Relaxed structures from a DFT study of these cases:
- F in place of one Si atom in the top plane of the Mo/Si-terminated tetragonal MoSi2(110) surface
- F in place of one Si atom 2.3 Å below the Mo/Si-terminated tetragonal MoSi2(110) surface
- F in place of one Si atom 4.5 Å below the Mo/Si-terminated tetragonal MoSi2(110) surface

They can include metastable forms, forms that only their symmetry keeps from distorting, and reference structures, such as a clean host or a free molecule. Many lattices were held, and may come from another functional. Learned potentials proposed many of the starting structures, and made any amorphous part.

A slab (1 F, 18 Mo and 35 Si atoms), relaxed in rev-vdW-DF2 with the first 18 atoms held:
54
Lattice="7.8727 0 0 -3.9298 6.8142 0 0 0 24.9" pbc="T T F"
Si -0.647 1.121 5.5
Mo 1.969 1.136 5.5
Si 4.585 1.15 5.5
Mo -1.965 3.407 5.5
Si 0.651 3.421 5.5
Si 3.292 3.393 5.5
Si -3.283 5.693 5.5
Si -0.642 5.664 5.5
Mo 1.974 5.678 5.5
Mo 0 0 7.773
Si 2.616 0.014 7.773
Si -1.318 2.286 7.773
Si 1.322 2.257 7.773
Mo 3.938 2.271 7.773
Si -2.612 4.529 7.773
Mo 0.004 4.543 7.773
Si 2.62 4.557 7.773
Si 1.327 6.8 7.773
Mo 1.969 1.136 10.033
Mo -1.964 3.407 10.034
Si -3.279 5.687 10.049
Mo 1.974 5.68 10.033
Si -0.649 1.126 10.055
Si 4.588 1.147 10.05
Si 0.653 3.418 10.052
Si 3.289 3.398 10.051
Si -0.645 5.669 10.052
Si 2.619 0.003 12.326
Si 1.319 2.266 12.318
Mo 3.937 2.271 12.295
Si 6.556 2.281 12.342
Si -2.614 4.535 12.327
Mo 0.005 4.544 12.299
Si 2.628 4.55 12.328
Mo -3.926 6.808 12.302
Si 1.32 6.807 12.317
Mo 1.98 1.147 14.545
Mo -1.941 3.378 14.544
Mo 1.959 5.681 14.544
Si -0.628 1.103 14.582
Si 4.586 1.141 14.599
Si 0.656 3.425 14.612
Si 3.313 3.425 14.621
Si -0.671 5.658 14.64
Si 4.604 5.664 14.661
Mo 3.897 2.281 16.735
Si 1.327 2.243 16.798
Si 6.516 2.209 16.794
Mo -0.006 4.57 16.794
Si 1.286 6.788 16.827
Mo 3.926 6.809 16.764
Si 2.616 0.055 16.872
Si 2.55 4.551 16.854
F -1.243 3.257 18.247

A slab (1 F, 18 Mo and 35 Si atoms), relaxed in rev-vdW-DF2 with the first 18 atoms held:
54
Lattice="7.8727 0 0 -3.9298 6.8142 0 0 0 24.9" pbc="T T F"
Si -0.647 1.121 5.5
Mo 1.969 1.136 5.5
Si 4.585 1.15 5.5
Mo -1.965 3.407 5.5
Si 0.651 3.421 5.5
Si 3.292 3.393 5.5
Si -3.283 5.693 5.5
Si -0.642 5.664 5.5
Mo 1.974 5.678 5.5
Mo 0 0 7.773
Si 2.616 0.014 7.773
Si -1.318 2.286 7.773
Si 1.322 2.257 7.773
Mo 3.938 2.271 7.773
Si -2.612 4.529 7.773
Mo 0.004 4.543 7.773
Si 2.62 4.557 7.773
Si 1.327 6.8 7.773
Mo 1.973 1.129 10.029
Mo 5.899 3.398 10.029
Si -0.645 5.668 10.03
Mo 1.986 5.681 10.029
Si -0.647 1.122 10.053
Si 4.592 1.139 10.062
Si 0.655 3.414 10.065
Si 3.291 3.393 10.053
Si 4.595 5.681 10.062
Mo 0.018 4.519 12.224
Si 2.622 0.003 12.287
Si 1.32 2.261 12.347
Mo 3.938 2.264 12.308
Si 6.557 2.275 12.313
Si 2.628 4.55 12.313
Mo -3.924 6.81 12.308
Si -2.575 4.561 12.371
Si 1.28 6.785 12.371
Si 0.613 3.487 14.5
Si -0.644 1.16 14.606
Mo 1.949 1.17 14.614
Si 4.636 1.212 14.615
Si 3.257 3.409 14.606
Mo 5.876 3.378 14.564
Mo 2.015 5.691 14.564
Si 4.509 5.679 14.615
F -0.84 6.007 14.886
Mo -0.08 4.689 16.55
Si 5.194 0.031 16.818
Mo 7.826 0.072 16.778
Mo 3.898 2.347 16.778
Si 1.235 2.408 16.791
Si -2.62 4.605 16.819
Si -1.372 2.408 16.903
Si 2.541 4.665 16.903
Si 2.458 0.287 17.194

A slab (1 F, 18 Mo and 35 Si atoms), relaxed in rev-vdW-DF2 with the first 18 atoms held:
54
Lattice="7.8727 0 0 -3.9298 6.8142 0 0 0 24.9" pbc="T T F"
Si -0.647 1.121 5.5
Mo 1.969 1.136 5.5
Si 4.585 1.15 5.5
Mo -1.965 3.407 5.5
Si 0.651 3.421 5.5
Si 3.292 3.393 5.5
Si -3.283 5.693 5.5
Si -0.642 5.664 5.5
Mo 1.974 5.678 5.5
Mo 0 0 7.773
Si 2.616 0.014 7.773
Si -1.318 2.286 7.773
Si 1.322 2.257 7.773
Mo 3.938 2.271 7.773
Si -2.612 4.529 7.773
Mo 0.004 4.543 7.773
Si 2.62 4.557 7.773
Si 1.327 6.8 7.773
Mo 1.977 1.13 10.028
Si 4.587 1.147 9.995
Si 0.649 3.414 10.049
Mo 5.908 3.397 10.028
Si -3.275 5.691 10.049
Mo 1.985 5.659 9.962
Si 7.18 1.097 10.1
Si 3.28 3.413 10.077
Si -0.598 5.691 10.1
Mo 0.054 0.017 12.316
F 5.01 0.413 12.336
Si -1.235 2.327 12.314
Si 1.358 2.301 12.311
Mo 3.923 2.298 12.314
Mo -0.038 4.504 12.316
Si 5.205 4.519 12.311
Si 2.577 4.632 12.314
Si -1.391 6.777 12.314
Mo 1.981 1.141 14.571
Si 7.191 1.095 14.552
Si 0.637 3.422 14.595
Si 3.282 3.408 14.581
Mo 5.897 3.399 14.571
Si -3.277 5.704 14.594
Si -0.603 5.681 14.552
Mo 1.976 5.674 14.633
Si 4.58 1.158 14.687
Mo 0.017 0.012 16.765
Si 2.611 0.033 16.825
Si 1.323 2.25 16.85
Mo 3.926 2.292 16.802
Si 6.54 2.298 16.825
Si -2.606 4.524 16.85
Mo -0.016 4.533 16.765
Si 2.606 4.582 16.831
Si 1.339 6.777 16.906
